Relaxed crystal structures

ScPt2B (P6222), relaxed in PBE:
{"group": "P6_222", "cell": {"a": 5.169, "c": 7.935}, "sites": [["Sc", "3c", 0.5, 0, 0], ["Pt", "6i", 0.1515, 0.303, 0], ["B", "3d", 0.5, 0, 0.5]]}

ScTa5Pt2 (P-4m2), relaxed in PBE:
{"group": "P-4m2", "cell": {"a": 5.21, "c": 5.2}, "sites": [["Sc", "1a", 0, 0, 0], ["Ta", "1d", 0, 0, 0.5], ["Pt", "2g", 0, 0.5, 0.2475], ["Ta", "4k", 0.2509, 0.5, 0.7485]]}

ScW5Pt2 (P4/mmm), relaxed in PBE:
{"group": "P4/mmm", "cell": {"a": 3.178, "c": 13.283}, "sites": [["Sc", "1a", 0, 0, 0], ["Pt", "2h", 0.5, 0.5, 0.1435], ["W", "2g", 0, 0, 0.2647], ["W", "2h", 0.5, 0.5, 0.3808], ["W", "1b", 0, 0, 0.5]]}

ScTa2W3Pt2 (P4/mmm), relaxed in PBE:
{"group": "P4/mmm", "cell": {"a": 3.204, "c": 13.45}, "sites": [["Sc", "1a", 0, 0, 0], ["Pt", "2h", 0.5, 0.5, 0.1441], ["Ta", "2g", 0, 0, 0.2619], ["W", "2h", 0.5, 0.5, 0.3826], ["W", "1b", 0, 0, 0.5]]}

ScTaIr4Pt2 (P4/mmm), relaxed in PBE:
{"group": "P4/mmm", "cell": {"a": 3.972, "c": 7.812}, "sites": [["Sc", "1a", 0, 0, 0], ["Ta", "1b", 0, 0, 0.5], ["Pt", "1c", 0.5, 0.5, 0], ["Pt", "1d", 0.5, 0.5, 0.5], ["Ir", "4i", 0, 0.5, 0.2561]]}

ScTa4WPt2 (P-4m2), relaxed in PBE:
{"group": "P-4m2", "cell": {"a": 5.184, "c": 5.169}, "sites": [["Sc", "1a", 0, 0, 0], ["W", "1d", 0, 0, 0.5], ["Pt", "2g", 0, 0.5, 0.2384], ["Ta", "4k", 0.2505, 0.5, 0.743]]}

Ta5WPt2 (P-4m2), relaxed in PBE:
{"group": "P-4m2", "cell": {"a": 5.167, "c": 5.163}, "sites": [["Ta", "1a", 0, 0, 0], ["W", "1d", 0, 0, 0.5], ["Pt", "2g", 0, 0.5, 0.2348], ["Ta", "4k", 0.2494, 0.5, 0.7405]]}

ScTa3Ir2Pt2 (Pmmm), relaxed in PBE:
{"group": "Pmmm", "cell": {"a": 4.053, "b": 4.13, "c": 7.858}, "sites": [["Sc", "1a", 0, 0, 0], ["Ta", "1f", 0.5, 0.5, 0], ["Ta", "1c", 0, 0, 0.5], ["Ta", "1h", 0.5, 0.5, 0.5], ["Pt", "2s", 0.5, 0, 0.2501], ["Ir", "2r", 0, 0.5, 0.252]]}

ScTa3Os2Pt2 (P4/mmm), relaxed in PBE:
{"group": "P4/mmm", "cell": {"a": 3.037, "c": 14.571}, "sites": [["Sc", "1a", 0, 0, 0], ["Pt", "2h", 0.5, 0.5, 0.1309], ["Ta", "2g", 0, 0, 0.2614], ["Os", "2h", 0.5, 0.5, 0.3867], ["Ta", "1b", 0, 0, 0.5]]}
